Computed properties of Ag2CdZrTe4 (I-42m)

This crystal was derived from Ag2CdSnTe4 (I-42m; itself a constructed crystal) by replacing Sn by Zr.

Method
Structure relaxed by r2SCAN in our DFT code. Relaxed separately: the hybrid HSE06 (our DFT code), PBEsol (our DFT code) and the machine-learned potential PET-OMat-S.

Computing times, on virtual CPUs of a shared AMD EPYC server
Method | k-points | One run
r2SCAN (our DFT code) | 7×7×7 | 2.5 min on 1 CPU
PBEsol (our DFT code) | 7×7×7 | 1.7 min on 1 CPU
revTPSS (VASP) | 7×7×7 | not given
TM (VASP) | 7×7×7 | not given
HSE03 (VASP) | 4×4×4 | not given
HSE06 (our DFT code) | 7×7×7 | 2.4 min on 16 CPUs
PET-OMat-S | n/a | under 1 s on 1 CPU
One run is the wall time to compute the 8-atom cell from scratch, at fixed geometry with those k-points, plus any analysis of its bands, orbitals and charges, which differs between methods.

Spin-orbit coupling is left out of the properties listed below, though the crystal holds Te.

Properties
Property | r2SCAN | HSE06 | PBEsol | PET-OMat-S
Band gap (eV) | 0.86 | 1.28 | 0.57 | n/a
Formation energy (eV/atom) | −0.469 | −0.509 | −0.285 | −0.387
Volume per atom (Å³) | 34.00 | 34.23 | 32.63 | 34.70
Bulk modulus (GPa) | n/a | n/a | 46 | 38
Harmonic-mean hole mass (m_e) | 0.78 | 0.74 | 0.78 | n/a
Shear modulus (GPa) | n/a | n/a | 7 | 7
Debye temperature from elasticity (K) | n/a | n/a | 115 | 112
Highest TO phonon at Γ (cm⁻¹) | 217 | n/a | 217 | 211

In r2SCAN the gap is indirect; the valence edge is mainly Te p; the conduction edge is mainly Zr d and Cd s.

Stability
At 0 K, r2SCAN finds no imaginary vibration at the zone centre.

Structure
data_Ag2CdZrTe4
_symmetry_space_group_name_H-M 'I-42m'
_symmetry_Int_Tables_number 121
_cell_length_a 6.493
_cell_length_b 6.493
_cell_length_c 12.901
_cell_angle_alpha 90
_cell_angle_beta 90
_cell_angle_gamma 90
loop_
_atom_site_label
_atom_site_fract_x
_atom_site_fract_y
_atom_site_fract_z
Ag1 0 0.5 0.25
Cd1 0 0 0
Zr1 0 0 0.5
Te1 0.2558 0.2558 0.1257

Zr has 4 Te at 2.77 Å; Cd has 4 Te at 2.85 Å; Ag has 4 Te at 2.80 Å.